Relaxed point defects in Cu2AlGaTe4 (I-4)

Each is one defect in a periodic cell, named by the atoms that it adds and removes. Nearby atoms may have rearranged, and its site needn't be the most stable one. Unless it was free, the lattice is the bulk crystal's, which may come from another functional.

One interstitial H atom (Al6Cu12Ga6HTe24, charge +1), loosely relaxed in r2SCAN:
49
Lattice="3.019 -9.057 -6.0058 3.019 9.057 -6.0058 9.057 -3.019 6.0058" pbc="T T T"
Cu 6.051 -3.038 -8.997
Ga 9.149 -0.086 -8.904
Cu 5.975 3.091 -8.945
Te 4.513 -4.447 -7.497
Te 7.527 -1.58 -7.484
Te 4.522 1.567 -7.493
Al 6.134 -5.942 -6.087
Cu 3.018 -2.989 -5.995
Cu 9.068 -3.009 -6.003
Al 6.036 0.014 -5.995
Al 12.064 0.015 -5.971
Cu 9.051 3.026 -6.001
Al 6.01 6.03 -5.985
H 3.845 -8.449 -5.421
Te 13.598 -4.577 -4.465
Te 7.629 -4.5 -4.485
Te 4.471 -1.495 -4.503
Te 10.497 -1.496 -4.502
Te 7.615 1.509 -4.511
Te 4.461 4.517 -4.499
Te 4.662 -7.332 -4.307
Cu 9.068 -6.031 -2.994
Ga 6.043 -2.99 -2.993
Ga 12.053 -3 -2.996
Cu 3.023 0.027 -3.019
Cu 9.05 0.005 -2.994
Ga 6.056 3.016 -3.011
Ga 12.045 3.008 -3.018
Cu 9.046 6.023 -3.01
Te 10.511 -10.563 -1.54
Te 7.567 -7.466 -1.473
Te 4.527 -4.556 -1.477
Te 10.557 -4.576 -1.491
Te 1.534 -1.468 -1.541
Te 7.548 -1.434 -1.485
Te 4.537 1.446 -1.505
Te 10.56 1.447 -1.496
Te 7.546 4.591 -1.494
Cu 11.749 5.748 -0.294
Al 9.047 -3.013 -0.001
Cu 6.04 0.007 0.012
Cu 12.072 0.007 0
Al 9.033 2.998 -0.014
Te 10.623 -7.524 1.49
Te 7.48 -4.521 1.492
Te 4.591 -1.519 1.483
Te 10.624 -1.506 1.486
Te 7.477 1.513 1.505
Ga 9.078 0.014 2.977

One interstitial H atom (Al6Cu12Ga6HTe24, charge -1), loosely relaxed in r2SCAN:
49
Lattice="3.019 -9.057 -6.0058 3.019 9.057 -6.0058 9.057 -3.019 6.0058" pbc="T T T"
Cu 6.021 -0.018 -11.954
Ga 9.05 0.003 -9.002
Cu 5.943 -3.066 -8.927
Te 4.348 -4.563 -7.589
Te 7.522 -1.577 -7.502
Te 4.568 1.57 -7.547
Al 5.941 -5.93 -6.064
Cu 9.027 -2.996 -5.96
Al 6.029 0.006 -6.01
Al 12.079 0.004 -5.994
Cu 3.149 3.089 -6.049
Te 4.485 -7.531 -4.517
Te 7.584 -4.539 -4.499
Te 13.606 -4.53 -4.455
Te 4.477 -1.543 -4.539
Te 10.509 -1.492 -4.49
Te 7.585 1.536 -4.519
Te 4.489 4.601 -4.48
Cu 3.04 -6.009 -3.036
Ga 6.06 -3.001 -3.007
Cu 3.109 -0.072 -2.959
Cu 9.064 0.046 -3.023
Ga 6.009 3.022 -2.996
Ga 12.081 3.014 -2.984
Cu 8.981 5.989 -2.95
Cu 9.082 -5.953 -2.919
Ga 11.995 -3.057 -2.918
Te 7.555 -7.487 -1.491
Te 4.532 -4.56 -1.494
Te 1.51 -1.44 -1.474
Te 7.494 -1.344 -1.544
Te 4.466 1.514 -1.485
Te 10.568 1.458 -1.471
Te 7.493 4.568 -1.45
Te 10.506 -10.693 -1.445
Te 10.397 -4.416 -1.347
Cu 12.02 -5.992 -0.098
Cu 6.042 -6.029 -0.01
Al 3.046 -2.985 0.016
Cu 5.993 0.097 -0.021
Al 9.047 3.025 0.026
Al 8.827 -2.627 0.36
Te 10.627 -7.517 1.484
Te 4.614 -1.478 1.507
H 7.992 -1.53 1.467
Te 10.913 -1.508 1.487
Te 7.433 1.579 1.506
Te 7.449 -4.556 1.564
Ga 8.808 -0.399 2.61

One interstitial H atom (Al6Cu12Ga6HTe24, charge -3), loosely relaxed in r2SCAN:
49
Lattice="3.019 -9.057 -6.0058 3.019 9.057 -6.0058 9.057 -3.019 6.0058" pbc="T T T"
Ga 9.018 0.021 -9.001
Cu 5.996 2.989 -8.953
Cu 6.005 -3.127 -8.884
Te 4.342 -4.518 -7.553
Te 4.476 1.41 -7.634
Te 7.518 -1.57 -7.515
Al 6.009 0.054 -6.075
Cu 3.214 3.053 -6.116
Al 5.96 -5.879 -6.046
Cu 9.022 -2.935 -5.954
Al 11.984 0.052 -5.962
Cu 9.026 3.03 -5.996
Te 14.053 -4.727 -4.756
Te 4.515 -1.53 -4.572
Te 4.49 -7.475 -4.518
Te 7.596 -4.483 -4.473
Te 10.485 -1.439 -4.506
Te 7.6 1.482 -4.517
Te 4.515 4.585 -4.507
Ga 11.828 -3.607 -3.193
Cu 3.198 0.032 -3.068
Ga 6.051 -2.957 -2.973
Cu 9.043 0.006 -3.014
Ga 6.076 3.044 -3.032
Ga 12.047 3.025 -2.999
Cu 9.072 -5.884 -2.864
Cu 8.898 6.046 -2.835
Te 1.628 -1.401 -1.635
Te 7.519 -7.439 -1.529
Te 4.505 -4.547 -1.486
Te 7.488 -1.332 -1.478
Te 10.584 1.391 -1.525
Te 4.489 1.569 -1.475
Te 10.476 -10.631 -1.401
Te 7.498 4.545 -1.351
Te 10.181 -4.454 -1.041
Cu 0.151 0.075 -0.118
Cu 11.976 -6.006 -0.009
Al 3.022 -2.938 -0.001
Cu 6.012 0.168 0.032
Al 9.2 3.021 0.016
Al 8.777 -2.704 0.437
Te 10.604 -7.557 1.531
H 7.996 -1.523 1.52
Te 4.603 -1.448 1.521
Te 10.868 -1.439 1.467
Te 7.485 1.671 1.541
Te 7.297 -4.544 1.68
Ga 8.767 -0.378 2.628

One interstitial H atom (Al6Cu12Ga6HTe24, charge -2, atomic moments summing to 0.7 μB), loosely relaxed in r2SCAN:
49
Lattice="3.019 -9.057 -6.0058 3.019 9.057 -6.0058 9.057 -3.019 6.0058" pbc="T T T"
Cu 6.095 -2.949 -8.948
Te 4.633 1.548 -7.545
Te 4.59 -4.395 -7.449
Te 7.636 -1.582 -7.434
Al 6.054 -6.006 -6.018
Cu 9.21 -3.117 -6.033
Cu 3.025 -2.974 -6.006
Al 6.069 -0.01 -5.992
Cu 3.125 2.962 -6.047
Cu 9.011 3.035 -5.955
Al 5.983 5.999 -5.985
Te 4.496 -7.546 -4.539
Te 7.629 -4.518 -4.525
Te 13.709 -4.475 -4.475
Te 10.541 -1.529 -4.504
Te 4.424 -1.428 -4.51
Te 7.594 1.505 -4.461
Te 4.461 4.502 -4.448
Cu 3.054 -6.018 -3.064
Ga 6.047 -9.054 -2.996
Ga 6.012 -3 -3.043
Ga 12.109 -3.028 -2.995
Cu 2.947 -0.01 -2.98
Cu 9.081 -0.024 -3.003
Cu 8.914 -5.98 -2.89
Ga 6.102 3.066 -2.898
Cu 9.082 6.032 -2.921
Te 10.641 -10.508 -1.607
Te 4.489 -4.586 -1.478
Te 10.551 -4.588 -1.519
Te 1.473 -1.475 -1.489
Te 7.543 -1.428 -1.486
Te 10.645 1.386 -1.537
Te 4.46 1.46 -1.54
Te 7.501 -7.504 -1.419
Te 7.757 4.446 -1.392
Cu 12.025 -12.006 -0.061
Al 9.108 -9.133 -0.056
Al 9.064 -3.008 -0.029
Cu 5.902 -0.06 -0.046
Al 9.262 2.646 0.371
Te 10.638 -7.552 1.442
Te 10.691 -1.576 1.409
H 10.053 1.548 1.424
Te 7.493 -4.498 1.485
Te 4.554 -1.58 1.521
Te 7.113 1.591 1.469
Ga 9.233 0.384 2.586
Ga 9.05 -6.066 2.957

One interstitial H atom (Al6Cu12Ga6HTe24, atomic moments summing to 0.6 μB), loosely relaxed in r2SCAN:
49
Lattice="3.019 -9.057 -6.0058 3.019 9.057 -6.0058 9.057 -3.019 6.0058" pbc="T T T"
Cu 6.047 -3.022 -9.023
Ga 9.071 -0.144 -8.991
Cu 5.939 3.083 -8.955
Te 4.498 -4.415 -7.543
Te 4.528 1.559 -7.478
Te 7.473 -1.649 -7.403
Al 6.089 -5.901 -6.091
Cu 3.016 -2.993 -5.992
Cu 9.077 -3.033 -5.968
Al 6.023 -0.027 -5.975
Cu 3.015 3.022 -5.993
Al 6.062 6.022 -5.993
H 3.923 -8.398 -5.386
Te 7.632 -4.515 -4.473
Te 13.606 -4.545 -4.478
Te 4.436 -1.492 -4.468
Te 10.515 -1.491 -4.512
Te 7.607 1.513 -4.521
Te 4.475 4.53 -4.506
Te 4.666 -7.221 -4.315
Cu 9.062 -6.042 -2.967
Ga 6.038 -3.003 -2.999
Ga 12.057 -2.989 -2.989
Cu 2.993 0.023 -2.974
Cu 9.071 0.024 -3.016
Ga 6.047 3.011 -3.01
Cu 9.058 6.011 -2.992
Te 10.524 -10.581 -1.528
Te 7.539 -7.496 -1.498
Te 4.525 -4.585 -1.501
Te 10.556 -4.567 -1.484
Te 1.527 -1.491 -1.504
Te 7.569 -1.429 -1.522
Te 4.513 1.468 -1.49
Te 10.568 1.457 -1.491
Te 7.545 4.583 -1.491
Cu 11.826 5.81 -0.238
Al 9.036 -9.027 -0.002
Cu 6.041 -6.035 -0.007
Al 9.033 -3.005 0.002
Cu 6.055 0.009 -0.025
Al 9.039 3.004 -0.003
Te 4.673 -1.581 1.432
Te 10.622 -7.547 1.479
Te 7.471 -4.518 1.494
Te 10.615 -1.508 1.502
Te 7.464 1.517 1.5
Ga 9.046 -6.049 2.961
Ga 9.055 0.014 2.984
